Relaxed surfaces of Cu3Ta7O19 (P63/m)

Miller indices refer to the conventional cell with roughly a = 6.2 Å, c = 20.2 Å. A slab's termination, or an adsorbate's site, needn't be the most stable one. Unless it was free, the lattice is the bulk crystal's, which may come from another functional.

A (10-10) slab (12 Cu, 76 O and 28 Ta atoms), relaxed in PBEsol with the first 42 atoms held:
116
Lattice="6.207 0 0 0 20.2385 0 0 0 24.7525" pbc="T T F"
Cu 1.552 0 10.588
Cu 4.655 0 10.588
Cu 1.552 10.119 10.588
Cu 4.655 10.119 10.588
O 5.43 13.25 11.03
O 5.43 17.108 11.03
O 5.555 5.06 11.321
O 1.556 3.13 11.48
Ta 5.362 3.169 11.468
Ta 5.362 6.95 11.468
O 1.556 6.989 11.48
O 3.104 12.87 11.484
O 3.104 17.488 11.484
Ta 1.143 13.289 11.64
Ta 1.143 17.069 11.64
O 1.367 15.179 11.733
O 5.51 1.141 11.786
O 5.51 8.979 11.786
O 0.942 11.26 11.927
O 0.942 19.098 11.927
O 3.874 3.13 12.825
O 3.874 6.989 12.825
O 4.188 15.179 12.863
O 4.568 11.26 13.134
Ta 4.22 13.289 13.103
Ta 4.22 17.069 13.103
O 4.568 19.098 13.134
Ta 0 0 13.275
Cu 3.104 0 13.275
O 0 3.284 13.275
O 0 6.835 13.275
Ta 0 10.119 13.275
Cu 3.104 10.119 13.275
O 0 13.404 13.275
O 0 16.954 13.275
O 1.639 1.141 13.417
Ta 1.987 3.169 13.447
Ta 1.987 6.95 13.447
O 1.639 8.979 13.417
O 2.019 5.06 13.688
O 2.333 13.25 13.725
O 2.333 17.108 13.725
O 3.71 0.018 6.769
O 3.71 10.101 6.769
O 5.494 2.019 7.101
O 5.494 8.1 7.101
Cu 5.99 0.225 7.157
Cu 5.99 9.894 7.157
O 1.164 15.179 7.18
O 0.889 11.43 7.297
O 0.889 18.927 7.297
O 5.149 5.06 7.674
O 2.864 3.169 7.812
O 2.864 6.95 7.812
O 2.944 12.751 7.802
O 2.944 17.607 7.802
Ta 1.041 13.37 7.88
Ta 1.041 16.988 7.88
Ta 2.629 10.677 8.015
Ta 2.629 19.681 8.015
Ta 4.724 3.252 8.153
Ta 4.724 6.868 8.153
O 5.476 13.342 8.421
O 5.476 17.016 8.421
O 2.059 1.033 9.151
O 2.059 9.086 9.151
O 3.867 11.252 9.446
O 3.867 19.105 9.446
O 6.185 2.97 9.521
O 1.846 5.06 9.453
O 6.185 7.149 9.521
Ta 1.944 3.135 9.561
Ta 1.944 6.984 9.561
O 3.714 15.179 9.552
Ta 3.961 13.274 9.7
O 1.591 13.439 9.663
O 1.591 16.919 9.663
Ta 3.961 17.084 9.7
O 3.879 3.062 10.07
O 3.879 7.057 10.07
O 5.26 1.17 14.667
O 5.26 8.949 14.667
O 0.744 11.151 14.803
O 0.744 19.206 14.803
O 4.87 5.06 14.851
O 3.13 2.789 15.001
O 3.13 7.33 15.001
O 4.654 13.35 14.992
O 4.654 17.007 14.992
Ta 5.171 3.173 15.093
Ta 5.171 6.946 15.093
O 0.603 15.179 15.139
Ta 0.82 13.306 15.245
Ta 0.82 17.052 15.245
O 0.844 3.286 15.573
O 0.844 6.833 15.573
Cu 4.458 10.183 15.936
Cu 4.458 20.175 15.936
Cu 1.621 0.108 16.158
Cu 1.621 10.011 16.158
O 2.38 13.41 16.261
O 2.38 16.948 16.261
Ta 2.493 3.192 16.787
Ta 2.493 6.927 16.787
Ta 4.216 13.295 16.839
Ta 4.216 17.063 16.839
O 4.458 3.178 16.899
O 4.458 6.941 16.899
O 6.158 13.074 16.926
O 6.158 17.284 16.926
O 3.97 11.461 17.15
O 3.97 18.897 17.15
O 1.982 1.554 17.369
O 2.212 5.06 17.391
O 1.982 8.565 17.369
O 4.194 15.179 17.508

A (10-10) slab (12 Cu, 76 O and 28 Ta atoms), relaxed in PBEsol with the first 36 atoms held:
116
Lattice="6.207 0 0 0 20.2385 0 0 0 25.6509" pbc="T T F"
O 2.162 1.141 11.486
O 2.162 8.979 11.486
O 3.8 11.26 11.628
O 3.8 19.098 11.628
O 1.737 5.06 11.68
Ta 1.961 3.169 11.773
Ta 1.961 6.95 11.773
O 0 2.75 11.93
O 0 7.369 11.93
O 1.547 13.25 11.933
Ta 3.948 13.289 11.945
O 1.547 17.108 11.933
Ta 3.948 17.069 11.945
O 3.755 15.179 12.093
O 3.88 3.13 12.383
O 3.88 6.989 12.383
Cu 1.552 0 12.825
Cu 4.655 0 12.825
Cu 1.552 10.119 12.825
Cu 4.655 10.119 12.825
O 5.43 13.25 13.268
O 5.43 17.108 13.268
O 5.555 5.06 13.558
O 1.556 3.13 13.718
Ta 5.362 3.169 13.706
Ta 5.362 6.95 13.706
O 1.556 6.989 13.718
O 3.104 12.87 13.721
O 3.104 17.488 13.721
Ta 1.143 13.289 13.878
Ta 1.143 17.069 13.878
O 5.51 1.141 14.023
O 5.51 8.979 14.023
O 1.367 15.179 13.971
O 0.942 11.26 14.165
O 0.942 19.098 14.165
O 2.066 2.573 6.858
O 3.748 17.583 6.964
O 2.046 5.571 7.502
Cu 2.005 1.053 7.793
O 2.439 13.134 8.049
O 6.087 12.962 8.139
Ta 2.305 3.794 8.18
O 4.278 3.857 8.198
O 4.509 7.079 8.311
O 4.44 15.232 8.393
O 0.272 17.428 8.382
Ta 2.626 7.143 8.468
O 2.47 9.005 8.547
Ta 4.479 17.141 8.462
Ta 4.259 13.344 8.699
O 4.066 11.294 8.906
O 4.628 19.24 9.032
O 2.013 19.971 9.018
Cu 0.251 19.526 9.063
O 0.571 3.458 9.169
O 0.848 7.031 9.617
Ta 1.136 13.117 9.597
O 1.048 15.079 9.716
Ta 5.021 3.453 9.918
O 3 17.234 9.89
O 4.745 1.46 10.021
O 2.92 3.296 10.016
Ta 3.133 10.185 10.009
O 1.423 11.188 9.992
Ta 1.06 16.829 10.027
Ta 3.507 0.029 10.149
O 3.16 6.626 10.183
Ta 5.212 7.036 10.222
O 3.064 13.548 10.218
O 4.715 8.948 10.348
Cu 6.169 10.113 10.373
O 5.405 13.234 10.473
O 5.151 5.163 10.635
O 5.426 17.039 10.691
Cu 0.129 0.817 11.025
Cu 2.974 10.936 14.626
O 3.885 6.919 14.96
O 4.16 15.282 15.016
O 3.906 3.115 15.178
O 4.596 19.067 15.302
Cu 3.142 20.233 15.278
O 0.04 3.429 15.432
Ta 4.099 17.155 15.429
Ta 5.804 10.149 15.502
O 6.151 16.746 15.468
Ta 6.177 0.066 15.642
Ta 2.044 6.71 15.624
O 4.566 11.579 15.629
O 0.184 13.415 15.635
O 1.681 1.069 15.659
Ta 4.29 13.572 15.733
O 0.103 7.114 15.761
O 2.055 4.959 15.935
O 2.256 17.151 16.034
Ta 1.968 2.998 16.053
O 2.532 13.577 16.481
O 4.683 9.12 16.619
Cu 2.852 9.407 16.588
O 1.09 9.852 16.633
O 5.244 1.175 16.745
Ta 5.052 3.225 16.952
O 0.633 19.124 17.104
Ta 4.831 7.022 17.189
Ta 0.477 17.262 17.183
O 4.871 5.113 17.258
O 2.832 7.309 17.269
O 4.801 17.199 17.339
O 3.223 2.843 17.512
Ta 0.799 13.913 17.471
O 5.033 13.977 17.453
O 0.664 3.015 17.602
Cu 1.099 11.172 17.858
O 1.057 15.69 18.148
O 5.563 7.464 18.687
O 1.038 12.692 18.793

A (10-12) slab (18 Cu, 114 O and 42 Ta atoms), relaxed in PBEsol with the first 92 atoms held:
174
Lattice="6.207 0 0 0 22.9167 0 0 0 31.219" pbc="T T F"
O 1.367 9.085 11.874
O 0.77 18.327 11.933
Ta 4.22 6.773 12.197
O 5.43 11.119 12.158
O 0 6.794 12.403
O 3.104 18.252 12.403
Ta 5.091 18.07 12.501
Ta 2.259 22.337 12.527
O 2.162 15.726 12.588
O 4.66 22.366 12.555
O 0.697 4.201 12.713
O 2.333 6.446 12.728
Ta 1.143 10.798 12.679
O 3.104 11.241 12.737
O 4.188 8.555 12.871
Cu 1.552 2.632 13.236
Cu 4.655 2.632 13.236
Cu 1.552 14.091 13.236
Cu 4.655 14.091 13.236
O 5.122 19.626 13.601
O 0 16.94 13.735
O 0.77 21.735 13.744
O 2.407 1.063 13.759
Ta 1.961 17.383 13.793
Ta 0.845 5.844 13.945
O 4.651 5.815 13.917
O 0.942 12.455 13.884
Ta 4.22 10.111 13.971
O 0 9.929 14.069
O 3.104 21.388 14.069
O 3.88 17.062 14.314
Ta 5.091 21.408 14.275
O 2.333 9.854 14.538
O 1.737 19.096 14.598
O 5.51 14.536 14.829
O 4.568 11.889 14.949
O 4.045 3.011 14.954
O 0.652 7.444 14.962
O 2.327 5.189 15.095
O 4.742 0.298 15.199
O 0 4.641 15.317
O 1.556 16.436 15.492
Ta 5.362 16.476 15.5
Cu 0 1.371 15.61
Ta 3.104 1.371 15.61
Ta 0 12.83 15.61
Cu 3.104 12.83 15.61
Ta 1.961 20.722 15.567
Ta 4.246 4.937 15.652
Ta 0.845 9.183 15.719
O 4.651 9.223 15.727
O 0 21.019 15.902
O 1.465 2.445 16.02
O 3.88 20.47 16.124
O 1.639 13.771 16.27
O 5.555 18.215 16.257
O 2.162 22.648 16.265
O 0.697 11.123 16.39
O 4.471 6.563 16.621
O 3.874 15.805 16.681
Ta 1.116 4.251 16.944
O 2.327 8.597 16.905
O 3.104 4.272 17.15
Ta 1.987 15.548 17.248
O 0 15.73 17.15
O 5.265 13.204 17.335
O 1.556 19.844 17.302
Ta 5.362 19.815 17.274
Ta 4.246 8.276 17.426
O 3.8 1.68 17.46
O 5.437 3.925 17.475
O 0 8.72 17.484
O 1.085 6.033 17.619
Cu 1.552 0.11 17.983
Cu 4.655 0.11 17.983
Cu 1.552 11.569 17.983
Cu 4.655 11.569 17.983
O 2.019 17.104 18.348
O 3.104 14.418 18.482
Ta 5.064 14.862 18.54
O 3.874 19.213 18.491
O 5.51 21.458 18.506
O 4.045 9.933 18.631
O 1.547 3.293 18.664
Ta 3.948 3.323 18.692
Ta 1.116 7.59 18.718
O 3.104 7.407 18.816
O 0 18.866 18.816
Ta 1.987 18.887 19.022
O 0.777 14.541 19.061
O 5.437 7.332 19.286
O 4.84 16.575 19.345
O 2.706 8.58 7.617
O 5.491 8.656 7.736
Ta 1.021 9.432 7.893
O 1.012 11.296 7.897
O 5.488 18.47 7.996
Cu 4.764 16.837 8.446
Cu 0.767 17.67 8.95
O 3.161 19.672 9.008
Ta 4.065 8.499 9.12
O 4.016 15.301 9.083
O 3.123 12.497 9.231
Ta 5.055 19.92 9.25
Ta 1.222 12.632 9.417
O 5.071 21.882 9.527
O 1.088 9 9.596
O 0.705 19.811 9.828
O 3.91 10.088 9.911
O 5.605 12.387 9.925
O 1.374 14.483 9.916
O 2.254 17.158 10.001
O 1.505 3.094 10.107
O 0.777 5.656 10.207
O 2.983 7.337 10.333
O 5.342 7.697 10.368
Cu 6.143 15.563 10.5
Cu 3.047 3.92 10.726
Ta 3.082 15.534 10.656
Ta 2.281 19.118 10.706
Ta 5.063 0.285 10.943
Ta 0.134 3.962 10.938
Ta 1.08 7.437 10.91
Ta 3.997 11.938 10.922
O 4.617 19.117 10.872
O 1.664 11.745 11.003
O 3.165 0.531 11.079
O 4.492 5.02 11.161
O 5.23 2.317 11.329
O 4.703 16.362 11.449
O 0.674 0.065 11.518
O 3.799 13.728 11.595
O 2.532 20.755 11.58
O 2.366 11.901 19.614
O 0.935 0.467 19.726
O 5.519 2.715 19.68
O 3.906 5.009 19.783
O 1.462 9.275 19.908
O 1.312 6.089 20.029
O 1.505 20.549 19.986
Ta 1.128 2.319 20.197
O 3.045 2.342 20.193
Ta 3.228 10.249 20.277
O 4.476 14.059 20.312
Ta 5.022 18.231 20.253
Ta 2.189 13.984 20.411
Cu 2.897 21.674 20.41
Cu 0.039 10.262 20.504
Ta 4.079 6.678 20.626
Ta 6.021 21.808 20.562
O 3.056 18.21 20.654
O 4.394 22.628 20.749
O 0.639 17.896 21.028
O 3.685 8.589 21.089
O 5.221 20.024 21.088
O 0.548 13.191 21.25
O 4.774 11.1 21.262
O 2.202 15.581 21.367
O 1.027 3.653 21.688
Ta 1.101 5.514 21.7
O 4.799 16.752 21.694
O 5.586 6.343 21.843
Ta 4.945 13.043 21.796
O 3.023 12.931 21.921
O 2.774 6.205 22.178
O 0.583 22.241 22.203
Ta 1.957 17.427 22.342
Cu 3.797 19.964 22.272
Cu 1.538 20.785 22.678
O 2.288 19.161 23.052
O 5.098 14.234 23.307
Ta 4.977 16.141 23.335
O 0.486 16.938 23.569
O 3.305 16.754 23.85

A (10-11) slab (12 Cu, 76 O and 28 Ta atoms), relaxed in PBEsol with the first 45 atoms held:
116
Lattice="6.207 0 0 3.1035 20.9402 0 0 0 25.0779" pbc="T T F"
O 4.568 18.494 10.644
O 8.54 16.419 10.705
O 4.651 12.345 11.015
Ta 7.052 12.379 11.036
Ta 2.259 5.801 11.111
O 4.66 5.836 11.132
Cu 1.552 9.09 11.073
Cu 4.655 9.09 11.073
Cu 3.104 19.56 11.073
Ta 6.207 19.56 11.073
O 0.77 1.761 11.442
O 7.846 20.626 11.503
O 6.859 14.168 11.664
O 3.104 1.794 11.917
O 2.407 7.68 11.938
Ta 7.052 16.033 12.006
O 4.651 16.074 12.005
Ta 5.091 1.639 12.053
O 6.904 18.075 12.221
O 2.327 12.002 12.304
O 6.977 5.49 12.433
O 6.207 11.518 12.645
O 4.045 9.849 12.661
O 5.265 20.317 12.669
O 5.122 3.404 12.771
O 3.104 5.226 12.828
Ta 4.246 11.883 12.904
Ta 5.091 5.293 13.024
O 8.534 15.731 13.295
O 6.207 0.818 13.511
Ta 1.961 1.264 13.467
O 4.742 7.262 13.515
O 4.471 13.686 13.48
Ta 3.104 8.4 13.671
Cu 6.207 8.4 13.671
Cu 4.655 18.87 13.671
Cu 7.759 18.87 13.671
O 1.465 9.539 13.827
O 6.207 15.982 13.831
O 1.737 3.114 13.863
Ta 4.246 15.537 13.875
O 3.88 1.069 14.047
Ta 7.323 11.508 14.318
Ta 1.961 4.917 14.438
O 3.104 11.575 14.514
O 2.255 6.022 6.655
O 6.792 17.527 7.177
O 7.03 11.408 7.416
O 3.419 12.999 7.436
O 5.847 6.751 7.593
O 5.54 0.625 7.789
O 1.531 8.825 7.797
Ta 7.814 13.09 7.93
O 7.497 14.919 7.909
Ta 1.52 6.845 7.984
Cu 3.049 9.839 8.176
O 3.154 2.217 8.262
Ta 5.064 2.387 8.449
O 4.877 4.387 8.476
O 4.561 10.848 8.495
O 3.267 17.145 8.488
Ta 6.244 9.91 8.607
Ta 7.536 16.871 8.597
Cu 7.901 20.088 8.582
Cu 0.85 0.129 8.85
O 0.694 2.666 9.019
Ta 5.003 6.08 9.212
Ta 4.325 12.925 9.192
O 6.26 12.981 9.242
O 3.082 6.643 9.296
O 4.191 14.731 9.447
O 5.378 8.41 9.481
O 7.189 18.705 9.575
O 6.951 5.999 9.735
O 2.374 12.683 9.695
O 2.381 0.092 9.931
Ta 2.273 2.193 10.035
O 6.161 16.367 10.025
Ta 4.166 16.606 10.098
O 4.61 2.1 10.208
O 7.044 10.537 10.18
O 2.547 4.042 10.458
O 6.203 5.375 14.546
O 2.136 6.983 14.628
O 7.196 13.454 14.552
O 4.098 17.408 14.682
O 5.484 11.357 14.982
O 3.86 4.796 15.103
O 3.688 9.257 15.23
Ta 5.34 0.908 15.348
O 3.009 14.872 15.296
O 8.623 19.576 15.269
Ta 7.158 15.087 15.386
O 1.325 0.736 15.49
O 5.501 2.622 15.734
Cu 6.922 7.183 15.861
O 7.634 17.116 15.943
O 5.31 15.068 15.982
O 1.307 4.48 16.233
Ta 3.161 17.999 16.192
Ta 3.681 10.928 16.33
O 1.757 11.027 16.257
Cu 6.166 18.129 16.34
Ta 5.477 4.674 16.468
O 4.146 0.366 16.79
O 4.707 19.122 16.916
Ta 2.287 0.025 16.977
O 5.565 6.578 16.952
Ta 3.548 14.641 17.066
O 3.931 12.839 17.192
O 7.862 14.643 17.215
Cu 5.001 8.217 17.385
O 3.63 16.629 17.461
O 4.301 9.852 17.669
O 4.902 4.028 17.975
O 1.616 0.669 18.422
